Relaxed structures from a DFT study of one Ar atom in amorphous AlN

They can include metastable forms, forms that only their symmetry keeps from distorting, and reference structures, such as a clean host or a free molecule. Many lattices were held, and may come from another functional. Learned potentials proposed many of the starting structures, and made any amorphous part.

A cell of the film with one added Ar (54 Al, 1 Ar and 54 N atoms), relaxed in r2SCAN+rVV10:
109
Lattice="10.7429 0.1716 0.0752 0.1705 10.4716 0.0191 0.0749 0.0191 10.5014" pbc="T T T"
Al 5.054 0.642 0.101
N 8.434 3.461 0.172
Al 10.471 6.8 0.247
Al 6.942 7.571 0.266
Al 3.658 3.264 0.689
N 5.372 6.705 0.687
N 2.534 7.699 0.74
N 8.467 6.472 0.807
Al 7.88 0.319 0.868
Al 4.278 8.185 0.985
N 10.517 8.644 0.975
Al 2.538 5.939 1.212
N 5.304 3.694 1.441
N 0.659 5.646 1.39
N 7.462 9.086 1.371
N 10.549 2.602 1.717
N 2.212 10.474 1.739
Al 1.447 8.72 1.848
N 5.115 0.698 1.942
Al 8.99 8.192 1.882
Al 8.732 2.982 1.976
N 2.37 3.096 2.071
Al 0.699 3.971 2.054
Al 5.271 5.411 2.112
N 7.702 1.512 2.214
Al 1.287 1.564 2.366
Al 5.924 2.299 2.379
Al 8.27 5.811 2.704
N 4.493 8.708 2.737
Al 6.184 9.605 2.746
N 3.533 5.719 2.819
Al 3.815 10.462 2.843
Al 0.398 6.367 3.107
N 8.769 4.153 3.401
N 6.547 5.806 3.444
N 9.351 7.177 3.371
Al 2.769 4.183 3.536
N 1.576 7.805 3.529
Al 3.523 7.368 3.72
N 0.76 4.624 3.865
Al 7.541 1.204 4.063
N 0.872 1.577 4.18
N 6.24 2.602 4.226
N 7.021 9.995 4.31
Al 7.159 4.22 4.452
N 3.797 0.524 4.638
Al 10.195 3.307 4.569
N 8.976 1.848 4.998
N 3.32 3.218 4.999
Al 10.411 0.681 5.058
Al 6.264 6.669 5.097
Al 9.108 7.813 5.1
Al 2.392 1.583 5.201
Al 4.846 2.135 5.273
N 4.539 7.627 5.332
Al 0.983 8.113 5.305
N 10.158 9.391 5.255
Al 0.525 5.314 5.631
Al 4.059 9.501 5.775
N 2.208 5.978 5.886
Al 6.859 9.399 6
N 7.082 5.041 6.106
N 7.516 7.686 6.077
N 10.431 7.025 6.156
Al 2.755 4.345 6.27
N 10.683 3.848 6.396
N 2.296 8.9 6.399
Al 3.223 7.252 6.698
Al 8.837 1.66 6.796
Ar 4.687 5.179 6.807
Al 9.718 9.763 7.021
N 10.563 0.861 7.069
N 2.406 1.317 7.077
N 5.325 9.788 7.138
N 5.338 2.365 7.192
N 7.951 10.532 7.17
Al 1.031 2.563 7.514
Al 6.644 3.83 7.486
Al 1.663 10.274 7.501
Al 7.407 6.443 7.635
Al 6.097 0.792 7.762
N 8.216 2.913 7.919
N 2.56 3.744 7.893
Al 9.648 4.162 7.942
Al 10.248 7.072 8.016
Al 3.632 2.273 8.156
N 8.991 5.791 8.467
N 3.849 7.251 8.49
Al 5.1 8.652 8.643
N 9.685 8.811 8.583
Al 7.933 9.498 8.809
N 6.384 5.129 8.89
N 6.868 8.022 8.953
N 0.28 3.349 9.065
N 0.903 6.502 9.114
Al 1.726 4.718 9.184
N 1.646 9.691 9.277
Al 2.279 7.815 9.421
Al 7.986 2.114 9.548
N 6.742 0.7 9.643
Al 4.773 5.831 9.646
Al 10.604 9.783 9.93
N 3.684 1.742 9.981
Al 7.988 5.117 9.979
N 9.372 0.849 10.171
N 4.505 9.533 10.19
N 3.228 4.894 10.324
Al 2.719 0.079 10.362
Al 10.235 2.569 10.449

A cell of the film with one added Ar (54 Al, 1 Ar and 54 N atoms), relaxed in r2SCAN+rVV10:
109
Lattice="10.7429 0.1716 0.0752 0.1705 10.4716 0.0191 0.0749 0.0191 10.5014" pbc="T T T"
Al 5.108 0.547 0.148
N 8.483 3.487 0.145
Al 6.92 7.589 0.27
Al 10.469 6.777 0.352
Al 3.559 3.2 0.454
N 5.36 6.692 0.679
N 2.481 7.652 0.732
Al 7.924 0.27 0.848
N 8.437 6.466 0.852
N 10.471 8.649 0.982
Al 2.454 5.853 1.077
Al 4.214 8.105 1.1
N 7.444 9.058 1.38
N 0.632 5.584 1.508
N 5.062 3.647 1.685
N 10.558 2.672 1.826
Al 1.383 8.683 1.846
N 2.199 10.42 1.794
N 2.384 2.981 1.932
Al 8.975 8.198 1.949
N 5.094 0.623 2.002
Al 8.729 2.998 1.974
N 7.687 1.516 2.144
Al 5.291 5.512 2.103
Al 0.845 3.967 2.281
Al 1.275 1.518 2.371
Al 5.943 2.203 2.399
N 3.491 5.643 2.646
Al 8.254 5.827 2.761
Al 6.157 9.506 2.761
N 4.431 8.599 2.89
Al 3.8 10.4 2.949
Al 3.619 3.8 2.994
Al 0.389 6.327 3.235
N 8.699 4.153 3.426
N 9.361 7.154 3.414
N 6.508 5.834 3.49
N 1.481 7.819 3.486
Al 3.287 7.21 3.661
Al 7.57 1.093 4.006
N 0.734 4.64 4.145
N 0.935 1.604 4.203
N 6.321 2.543 4.214
N 7.111 9.88 4.237
Al 10.096 3.223 4.467
Al 7.075 4.223 4.473
N 3.869 0.627 4.702
N 9.04 1.668 4.84
N 3.49 3.332 4.778
Al 10.519 0.595 5.041
Al 2.477 1.765 5.159
Al 6.339 6.651 5.227
Al 9.334 7.751 5.17
Al 4.931 2.218 5.295
Al 2.526 4.784 5.345
N 2.924 6.54 5.342
N 10.327 9.317 5.347
Al 1.239 8.017 5.387
N 5.216 8.156 5.902
Al 6.904 9.126 5.859
Al 0.194 5.012 5.951
Al 4.155 9.773 5.995
N 6.78 5.029 6.149
N 7.793 7.523 6.106
N 10.669 6.945 6.239
N 10.056 3.609 6.383
N 2.437 9.041 6.442
Al 9.048 1.997 6.63
Al 3.619 7.479 6.696
N 1.638 4.478 6.983
Al 9.653 9.845 7.001
N 10.553 0.902 7.053
N 2.343 1.576 7.059
N 7.819 10.326 7.083
N 5.388 2.346 7.156
Al 0.918 2.727 7.326
Ar 4.206 4.743 7.284
Al 6.511 3.837 7.547
Al 1.659 10.398 7.493
Al 6.291 0.856 7.743
Al 7.346 6.428 7.683
N 4.876 10.306 7.675
N 8.057 2.8 7.95
Al 3.889 1.541 8.051
Al 9.479 4.079 8.128
Al 10.211 7.116 8.053
N 8.955 5.786 8.483
N 3.84 7.307 8.539
N 9.66 8.863 8.58
Al 7.88 9.408 8.735
Al 5.025 8.76 8.753
Al 1.604 4.85 8.85
N 6.776 7.999 8.943
N 0.333 3.341 9.017
N 6.369 5.12 8.973
N 0.83 6.571 9.191
N 1.661 9.739 9.277
Al 2.242 7.85 9.409
Al 8.067 2.047 9.592
Al 4.745 5.894 9.588
N 6.83 0.63 9.702
N 3.746 1.642 9.938
Al 10.605 9.799 9.926
Al 7.969 5.154 10.032
N 3.149 4.836 10.077
N 9.478 0.901 10.248
N 4.502 9.463 10.384
Al 10.337 2.615 10.509
Al 2.907 10.494 10.465

A cell of the film (54 Al and 54 N atoms), relaxed in r2SCAN+rVV10:
108
Lattice="10.7429 0.1716 0.0752 0.1705 10.4716 0.0191 0.0749 0.0191 10.5014" pbc="T T T"
N 8.388 3.35 0.148
Al 7.054 4.623 0.066
Al 7.054 7.554 0.434
Al 3.701 3.335 0.637
N 5.323 6.77 0.646
N 8.165 6.063 0.833
N 2.334 7.861 0.789
Al 4.174 8.227 0.959
N 5.585 3.82 1.248
Al 2.361 6.055 1.159
Al 8.735 0.16 1.278
N 0.433 5.677 1.309
N 7.684 9.043 1.454
N 2.139 0.109 1.689
N 10.584 2.69 1.691
N 5.176 0.717 1.855
Al 8.771 2.999 2.021
N 2.447 3.174 2.049
Al 0.75 4.034 2.033
Al 1.32 8.984 2.049
Al 5.208 5.543 2.09
N 7.816 1.467 2.199
Al 6.074 2.256 2.23
Al 1.353 1.641 2.321
N 10.232 9.923 2.478
Al 6.226 9.592 2.566
N 3.471 5.768 2.728
Al 8.185 5.824 2.742
N 4.506 8.739 2.696
Al 3.876 10.509 2.794
Al 0.291 6.381 3.084
Al 8.775 8.826 3.067
N 8.632 4.125 3.513
N 6.445 5.823 3.481
N 9.269 7.1 3.518
N 1.558 7.796 3.535
Al 2.749 4.274 3.586
Al 3.494 7.376 3.707
N 0.789 4.643 3.841
Al 7.562 1.142 4.03
N 0.862 1.507 4.117
N 6.213 2.437 4.113
N 7.294 9.733 4.142
Al 10.263 0.361 4.207
Al 6.822 4.163 4.354
N 3.804 0.513 4.606
Al 10.207 3.228 4.588
N 9.07 1.661 4.916
N 3.38 3.212 4.934
Al 2.372 1.628 5.138
Al 4.818 2.076 5.191
Al 6.033 6.531 5.215
N 10.101 9.23 5.212
Al 9.183 7.431 5.335
N 4.572 7.704 5.281
Al 0.997 8.124 5.288
Al 0.902 5.179 5.667
N 2.619 5.85 5.748
Al 4.076 9.493 5.72
Al 6.906 9.181 5.943
N 5.828 4.791 5.968
Al 3.747 4.484 6.221
N 10.712 6.885 6.197
N 7.503 7.36 6.209
N 2.328 8.902 6.348
N 10.679 3.826 6.395
Al 8.978 1.641 6.734
Al 3.31 7.246 6.671
Al 9.661 9.739 6.877
N 2.375 1.427 7.022
N 7.946 10.453 7.017
N 5.288 2.264 7.104
N 5.37 9.69 7.057
N 10.502 0.711 7.426
Al 1.222 2.838 7.448
Al 1.731 10.331 7.381
Al 6.408 3.8 7.467
Al 6.132 0.727 7.604
N 8.165 2.925 7.81
N 2.83 3.922 7.769
Al 9.62 4.174 7.978
Al 10.374 7.116 8.02
Al 3.675 2.287 8.114
Al 7.427 6.555 8.102
N 3.832 7.282 8.482
N 9.675 8.821 8.509
N 9.121 5.858 8.567
Al 5.117 8.667 8.65
Al 7.926 9.543 8.842
N 6.274 5.087 8.874
N 0.385 3.46 9.056
Al 1.882 4.824 9.081
N 0.947 6.48 9.117
N 6.885 8.056 9.095
Al 10.65 10.303 9.148
N 1.708 9.758 9.193
N 6.711 0.664 9.399
Al 2.175 7.885 9.437
Al 7.998 1.981 9.506
Al 4.679 5.927 9.57
N 3.754 1.8 9.952
N 9.468 0.906 10.165
N 4.485 9.553 10.157
Al 2.75 0.132 10.337
Al 10.25 2.658 10.416
N 3.226 4.981 10.357
Al 9.985 6.011 10.409
Al 5.223 0.637 10.502

A cell of the film (54 Al and 54 N atoms), relaxed in r2SCAN+rVV10:
108
Lattice="10.7429 0.1716 0.0752 0.1705 10.4716 0.0191 0.0749 0.0191 10.5014" pbc="T T T"
Al 5.048 0.641 0.094
N 8.465 3.466 0.126
Al 10.499 6.807 0.253
Al 6.945 7.582 0.315
Al 3.671 3.269 0.721
N 5.366 6.712 0.661
N 2.522 7.706 0.721
Al 7.892 0.328 0.847
N 8.46 6.457 0.809
Al 4.263 8.186 0.986
N 10.511 8.65 0.972
Al 2.531 5.953 1.223
N 0.661 5.66 1.413
N 7.479 9.089 1.381
N 5.344 3.689 1.454
N 10.556 2.637 1.695
N 2.2 10.479 1.741
Al 1.443 8.72 1.847
N 5.114 0.664 1.932
Al 9 8.184 1.909
Al 8.737 2.996 1.98
N 2.397 3.088 2.102
Al 0.749 3.978 2.056
Al 5.251 5.431 2.083
N 7.729 1.502 2.195
Al 1.282 1.571 2.382
Al 5.938 2.247 2.353
N 4.473 8.693 2.734
N 3.53 5.722 2.809
Al 8.231 5.801 2.755
Al 6.175 9.567 2.756
Al 3.803 10.448 2.845
Al 0.393 6.345 3.153
N 9.346 7.142 3.388
N 8.647 4.133 3.473
N 6.497 5.85 3.453
N 1.567 7.81 3.533
Al 2.777 4.197 3.596
Al 3.493 7.35 3.752
N 0.791 4.61 3.873
Al 7.562 1.147 4.049
N 0.857 1.568 4.19
N 6.221 2.465 4.192
N 7.032 9.931 4.319
Al 6.812 4.184 4.358
N 3.749 0.51 4.641
Al 10.165 3.327 4.598
N 8.973 1.822 4.992
N 3.402 3.205 4.996
Al 10.398 0.652 5.075
Al 2.383 1.646 5.204
Al 4.836 2.045 5.246
Al 6.031 6.599 5.164
Al 9.15 7.678 5.151
N 4.548 7.74 5.322
Al 0.986 8.172 5.295
N 10.109 9.328 5.251
Al 0.875 5.227 5.673
N 2.586 5.878 5.776
Al 4.025 9.528 5.791
N 5.832 4.863 5.966
Al 6.83 9.278 5.991
N 10.624 6.935 6.129
N 7.486 7.481 6.11
Al 3.724 4.516 6.242
N 10.704 3.88 6.394
N 2.285 8.914 6.433
Al 3.298 7.258 6.687
Al 8.823 1.646 6.788
N 10.509 0.791 7.041
Al 9.687 9.727 7.009
N 2.368 1.403 7.097
N 5.317 9.754 7.141
N 5.3 2.294 7.2
N 7.929 10.484 7.165
Al 1.231 2.847 7.431
Al 6.398 3.871 7.468
Al 1.612 10.346 7.501
Al 6.094 0.749 7.745
N 8.13 2.983 7.826
N 2.827 3.939 7.786
Al 9.659 4.16 7.921
Al 7.348 6.646 7.871
Al 10.294 7.043 7.982
Al 3.648 2.298 8.167
N 8.963 5.8 8.413
N 3.875 7.238 8.479
N 9.68 8.771 8.574
Al 5.083 8.674 8.661
N 6.367 5.199 8.834
Al 7.965 9.557 8.851
N 0.392 3.407 9.024
N 6.868 8.098 9.017
Al 1.856 4.781 9.128
N 0.933 6.509 9.105
N 1.645 9.713 9.27
Al 2.285 7.847 9.399
Al 7.985 2.142 9.489
N 6.745 0.714 9.639
Al 4.743 5.85 9.603
Al 10.608 9.777 9.909
N 3.682 1.76 9.993
Al 7.998 5.12 9.97
N 9.373 0.858 10.113
N 4.481 9.542 10.189
Al 2.703 0.101 10.369
Al 10.281 2.609 10.403
N 3.256 4.905 10.358

A cell of the film with one added Ar (54 Al, 1 Ar and 54 N atoms), relaxed in r2SCAN+rVV10:
109
Lattice="10.7071 0.0089 -0.0502 0.0083 10.5959 -0.0357 -0.0521 -0.0339 10.4276" pbc="T T T"
Al 9.738 8.926 0.042
Al 1.833 9.584 0.043
N 4.447 5.431 0.11
Al 3.623 7.254 0.065
Al 4.607 9.98 0.184
Al 6.04 1.768 0.367
N 0.104 6.04 0.448
N 5.091 8.242 0.416
N 4.103 1.988 0.532
Al 6.815 8.667 0.516
Al 3.625 3.83 0.844
Al 0.533 4.23 0.789
Al 8.911 6.189 0.766
N 6.702 3.403 1.007
Al 8.593 3.267 1.121
N 8.424 8.001 1.155
N 0.534 9.001 1.16
N 3.163 10.028 1.32
N 6.474 10.574 1.274
Al 8.476 0.289 1.453
Al 0.903 7.221 1.66
N 2.804 7.113 1.811
Al 3.244 1.128 2.042
Al 4.256 5.96 1.991
N 8.643 4.896 2.069
N 8.991 1.887 2.253
N 3.613 4.376 2.599
Al 6.965 4.409 2.659
Al 3.192 8.708 2.686
N 0.585 3.987 2.78
N 5.882 5.876 2.764
Al 0.59 10.046 2.771
Al 8.932 8.232 2.966
N 9.398 10.04 2.99
N 1.55 1.21 3.141
N 10.403 7.023 3.052
Al 5.689 10.406 3.05
Al 10.65 2.29 3.198
Al 9.965 5.231 3.299
N 4.525 1.233 3.385
N 4.816 8.804 3.638
Al 8.527 0.91 3.837
Al 2.188 4.383 3.772
Al 5.922 7.277 3.911
N 1.665 8.983 3.884
Al 4.899 4.532 4.182
N 6.64 3.539 4.325
N 6.887 0.356 4.429
N 7.665 7.942 4.395
Al 3.073 1.523 4.488
Al 0.812 7.428 4.496
Al 5.794 1.89 4.739
N 9.461 1.984 4.947
N 3.419 3.353 4.936
N 1.648 5.792 4.976
N 9.36 5.084 5.074
N 4.893 6.163 5.261
Al 8.35 3.538 5.39
Al 4.299 9.167 5.414
Al 8.624 6.783 5.514
Al 7.305 9.549 5.581
Al 1.865 9.617 5.63
N 3.304 0.174 5.775
Ar 0.933 3.095 5.877
Al 3.142 6.26 6.007
N 10.339 7.499 5.964
Al 0.151 5.651 6.212
N 2.854 8.138 6.266
N 5.796 8.93 6.446
Al 9.741 0.925 6.485
N 5.293 2.053 6.592
Al 5.788 7.033 6.624
Al 3.824 3.28 6.724
N 0.57 10.283 6.7
N 8.549 10.139 6.91
N 7.551 6.604 7.034
Al 10.068 8.916 7.132
N 8.145 3.514 7.289
Al 4.126 0.767 7.365
N 3.166 4.912 7.432
Al 1.241 0.931 7.909
N 2.76 2.13 7.914
Al 6.518 2.608 7.878
N 10.352 1.873 7.969
N 0.271 5.043 8.018
Al 7.396 5.039 7.972
Al 3.182 8.32 8.047
N 4.729 7.177 8.174
Al 5.583 8.856 8.335
Al 9.715 3.552 8.376
Al 1.86 4.105 8.427
N 5.824 4.245 8.523
Al 4.45 5.432 8.618
Al 8.106 7.385 8.665
N 4.109 9.99 8.677
Al 7.869 10.555 8.732
N 9.881 8.002 8.799
N 6.668 1.316 9.132
N 7.178 8.888 9.147
Al 0.464 6.677 9.187
N 2.099 7.819 9.437
N 7.781 5.796 9.694
N 1.342 0.602 9.765
Al 10.308 1.388 9.797
Al 2.642 1.922 9.78
N 9.128 0.042 10.196
N 2.004 3.661 10.239
N 9.851 3.177 10.264
Al 6.26 4.792 10.294

A cell of the film with one added Ar (54 Al, 1 Ar and 54 N atoms), relaxed in r2SCAN+rVV10:
109
Lattice="10.7071 0.0089 -0.0502 0.0083 10.5959 -0.0357 -0.0521 -0.0339 10.4276" pbc="T T T"
Al 9.645 8.982 0.023
Al 1.81 9.624 0.042
N 8.966 0.076 0.103
Al 10.217 1.44 0.116
Al 3.577 7.181 0.094
Al 6.91 7.705 0.086
N 4.302 5.329 0.194
Al 4.767 9.744 0.268
N 0.042 6.12 0.352
Al 5.752 1.909 0.462
N 5.164 7.996 0.497
N 3.905 2.12 0.707
Al 0.439 4.305 0.681
Al 8.926 6.195 0.773
Al 8.582 3.292 0.999
Al 3.377 3.86 1.01
N 6.696 3.386 1.051
N 8.436 7.98 1.142
N 6.293 0.166 1.221
N 0.495 9.027 1.152
N 3.23 9.965 1.273
Al 0.873 7.234 1.594
N 2.759 7.07 1.835
Al 8.493 0.304 1.904
N 9.416 1.891 1.87
N 8.715 4.851 2.046
Al 3.221 1.062 2.058
Al 4.192 5.919 2.056
Al 7.057 4.379 2.626
N 0.632 3.99 2.678
N 5.887 5.796 2.712
Al 3.218 8.674 2.665
Al 0.629 9.984 2.795
N 3.626 4.331 2.9
Al 8.975 8.176 2.918
N 10.459 6.996 3.021
Al 5.691 10.453 3.008
N 1.543 1.076 3.054
Al 0 2.264 3.141
N 9.489 9.984 3.225
Al 10.032 5.205 3.277
N 4.492 1.252 3.45
N 4.869 8.786 3.601
Al 5.948 7.246 3.782
Al 2.058 4.216 3.903
N 1.762 8.96 3.897
Al 5.135 4.676 4.112
N 7.652 7.772 4.227
N 6.708 3.539 4.304
N 6.999 0.33 4.37
Al 0.921 7.376 4.441
Al 2.967 1.259 4.507
Al 5.862 1.861 4.72
Al 8.909 0.334 4.801
N 9.701 2.087 4.833
N 1.682 5.71 4.981
N 9.425 5.11 5.056
N 2.227 2.786 5.236
N 4.886 6.125 5.239
Al 7.154 9.283 5.304
Al 8.418 3.59 5.409
Al 4.303 9.03 5.398
Al 8.712 6.835 5.472
Al 1.959 9.59 5.67
N 3.462 0.033 5.809
Al 0.541 2.098 5.902
N 10.485 7.521 5.877
Al 3.136 6.174 6.042
Al 0.198 5.688 6.198
N 2.835 8.047 6.293
N 8.638 9.568 6.286
N 5.794 8.773 6.398
N 5.187 2.172 6.475
Al 5.805 6.892 6.627
N 0.715 10.571 6.597
Al 3.452 3.031 6.717
Al 10.323 9.088 6.866
N 7.625 6.711 7.025
N 8.11 3.66 7.313
N 3.074 4.756 7.395
Al 4.25 0.685 7.477
N 0.473 2.712 7.61
Al 8.225 8.342 7.82
Ar 8.905 1.035 7.917
Al 6.388 2.751 7.86
N 0.166 5.326 8.02
Al 1.229 1.041 8.055
N 2.948 1.847 8.085
Al 3.165 8.259 8.076
Al 9.76 3.685 8.235
Al 7.446 5.257 8.158
N 4.685 7.055 8.157
Al 5.539 8.762 8.249
Al 1.575 4.117 8.337
N 5.841 4.357 8.56
Al 4.325 5.306 8.623
N 9.939 8.35 8.645
N 4.141 9.836 8.727
Al 0.365 6.867 9.103
N 7.093 8.942 9.116
N 6.267 1.437 9.163
N 2.073 7.843 9.474
Al 7.231 0.051 9.85
N 1.132 0.715 9.898
Al 2.559 1.997 9.86
N 7.505 5.936 9.95
N 9.764 3.238 10.062
N 1.902 3.734 10.197
Al 6.115 4.758 10.373

A cell of the film with one added Ar (54 Al, 1 Ar and 54 N atoms), relaxed in r2SCAN+rVV10:
109
Lattice="10.7071 0.0089 -0.0502 0.0083 10.5959 -0.0357 -0.0521 -0.0339 10.4276" pbc="T T T"
Al 3.632 7.25 0.027
Al 1.835 9.543 0.037
N 4.406 5.416 0.069
Al 9.72 8.951 0.063
Al 4.586 10.018 0.134
N 5.105 8.283 0.213
Al 6.044 1.777 0.336
N 0.1 6.019 0.485
Al 6.815 8.684 0.53
N 4.108 1.98 0.561
N 6.765 3.407 0.841
Al 3.596 3.828 0.821
Al 0.563 4.217 0.826
Al 8.892 6.202 0.841
Al 8.608 3.27 1.178
N 8.422 8.031 1.194
N 0.522 8.998 1.166
N 3.169 9.991 1.289
N 6.479 10.576 1.279
Al 8.469 0.303 1.502
Al 0.896 7.223 1.675
N 2.802 7.159 1.775
Al 3.213 1.072 2.034
Al 4.185 5.969 1.985
N 8.572 4.894 2.138
N 8.974 1.893 2.334
Al 6.793 4.388 2.507
N 5.899 5.992 2.503
N 3.408 4.427 2.558
Al 3.201 8.722 2.694
N 0.506 3.965 2.792
Al 0.572 10.024 2.775
Al 8.922 8.232 3.007
N 9.396 10.042 3.046
Al 5.688 10.358 3.037
N 1.498 1.155 3.085
N 10.394 7.006 3.077
Al 10.667 2.259 3.203
Al 9.92 5.212 3.331
N 4.378 1.026 3.433
N 4.842 8.764 3.628
N 6.048 3.252 3.671
Al 2.018 4.352 3.81
Al 5.916 7.206 3.844
Al 8.551 0.936 3.91
N 1.668 8.979 3.89
Al 4.584 4.253 4.001
N 6.899 0.337 4.437
N 7.678 7.874 4.436
Al 2.918 1.399 4.479
Al 0.831 7.417 4.498
Al 5.691 1.789 4.641
N 3.076 3.224 4.92
N 9.681 1.946 5.015
N 1.683 5.794 4.982
N 9.552 5.074 5.176
N 4.878 6.166 5.163
Al 4.321 9.145 5.413
Ar 6.89 4.538 5.569
Al 8.71 6.798 5.59
Al 7.313 9.531 5.61
Al 1.878 9.561 5.66
N 3.289 0.142 5.826
Al 9.046 3.467 5.826
Al 3.199 6.255 5.976
N 10.413 7.51 6.005
N 2.869 8.104 6.249
Al 0.297 5.683 6.274
Al 9.877 0.86 6.547
N 5.291 2.118 6.516
N 5.802 8.945 6.49
Al 3.718 3.218 6.634
Al 5.819 7.052 6.592
N 0.624 10.23 6.773
N 8.595 10.149 6.922
N 7.613 6.656 7.096
Al 10.102 8.898 7.189
Al 4.213 0.753 7.36
N 3.188 4.867 7.369
N 8.309 3.49 7.524
Al 1.352 0.912 7.901
N 10.507 1.932 7.948
N 2.803 2.13 7.923
Al 6.512 2.634 7.883
Al 3.182 8.314 8.022
N 0.341 5.033 8.057
Al 7.501 5.07 8.057
N 4.715 7.133 8.116
Al 1.907 4.041 8.395
Al 5.569 8.779 8.45
Al 9.848 3.564 8.538
N 5.895 4.293 8.497
Al 4.459 5.394 8.565
Al 8.14 7.418 8.712
N 4.088 9.983 8.652
Al 7.849 10.565 8.729
N 9.914 8.004 8.845
N 6.558 1.262 9.062
Al 0.492 6.671 9.233
N 7.216 8.906 9.167
N 2.102 7.805 9.418
N 7.805 5.85 9.747
N 1.379 0.57 9.762
Al 10.373 1.363 9.804
Al 2.665 1.9 9.789
N 9.118 0.086 10.214
N 1.997 3.627 10.223
Al 6.259 4.859 10.282
N 9.908 3.125 10.356

A cell of the film with one added Ar (54 Al, 1 Ar and 54 N atoms), relaxed in r2SCAN+rVV10:
109
Lattice="10.7071 0.0089 -0.0502 0.0083 10.5959 -0.0357 -0.0521 -0.0339 10.4276" pbc="T T T"
Al 9.758 8.951 0.039
Al 1.842 9.599 0.037
Al 3.622 7.263 0.093
N 4.419 5.442 0.164
Al 4.641 9.969 0.181
Al 6.012 1.804 0.356
N 0.113 6.046 0.429
N 5.103 8.225 0.45
Al 6.821 8.657 0.501
N 4.083 2.021 0.569
Al 8.931 6.23 0.749
Al 0.523 4.238 0.771
Al 3.622 3.839 0.935
N 6.708 3.436 0.983
Al 8.611 3.275 1.079
N 8.439 8.041 1.148
N 0.548 9 1.149
N 6.419 0.009 1.264
N 3.187 10.018 1.301
Al 8.455 0.307 1.458
Al 0.909 7.221 1.641
N 2.796 7.113 1.83
Al 3.201 1.117 2.03
N 8.668 4.914 2.027
Al 4.244 5.981 2.031
N 8.987 1.915 2.24
Al 7.02 4.404 2.613
N 0.587 3.993 2.72
Al 3.187 8.715 2.687
Al 0.579 10.037 2.749
N 3.682 4.38 2.773
N 5.924 5.901 2.752
Al 8.959 8.244 2.946
N 1.497 1.135 3.029
N 10.418 7.031 3.031
N 9.397 10.053 2.978
Al 5.642 10.439 3.006
Al -0.006 2.295 3.279
Al 9.991 5.235 3.255
N 4.425 1.253 3.417
N 4.824 8.817 3.622
Al 8.565 0.952 3.812
Al 2.112 4.315 3.828
Al 5.97 7.335 3.88
N 1.668 8.986 3.888
Al 5.109 4.742 4.12
N 6.882 0.354 4.319
N 6.65 3.56 4.299
N 7.716 7.91 4.364
Al 2.857 1.401 4.48
Al 0.837 7.408 4.475
Al 5.7 1.925 4.666
N 9.617 2.004 4.919
N 1.693 5.798 4.946
N 9.418 5.093 5.032
N 2.552 3.071 5.078
N 4.931 6.206 5.262
Al 8.444 3.588 5.416
Al 4.336 9.177 5.412
Al 8.694 6.784 5.525
Al 7.384 9.473 5.493
Al 1.906 9.555 5.652
N 3.318 0.132 5.781
Al 3.16 6.269 5.995
N 10.424 7.441 5.968
Al 0.232 5.574 6.173
N 2.912 8.116 6.268
Al 9.895 0.823 6.412
N 5.853 8.95 6.406
Ar 7.461 1.397 6.531
N 5.069 2.265 6.523
Al 3.482 3.263 6.586
Al 5.827 7.059 6.633
N 8.691 9.936 6.834
N 0.668 10.227 6.762
N 7.592 6.669 7.029
Al 10.164 8.837 7.138
N 8.16 3.688 7.304
Al 4.063 0.845 7.351
N 3.156 4.933 7.413
Al 1.238 0.956 7.926
N 10.318 1.849 7.911
Al 6.341 2.777 7.908
N 2.68 2.171 7.965
N 0.3 5.008 7.99
Al 7.422 5.142 8.025
Al 3.207 8.331 8.052
N 4.763 7.21 8.176
Al 9.725 3.559 8.314
Al 5.6 8.915 8.278
Al 1.867 4.091 8.436
N 5.838 4.378 8.577
Al 4.421 5.468 8.618
Al 8.129 7.465 8.648
N 4.122 10.025 8.661
Al 7.861 -0.005 8.8
N 9.916 8.002 8.819
N 6.613 1.386 9.093
N 7.168 8.939 9.143
Al 0.486 6.665 9.174
N 2.119 7.823 9.436
N 7.762 5.905 9.722
N 1.325 0.625 9.787
Al 10.297 1.406 9.774
Al 2.615 1.956 9.823
N 9.117 0.067 10.201
N 9.854 3.19 10.214
N 2.02 3.701 10.276
Al 6.254 4.882 10.329
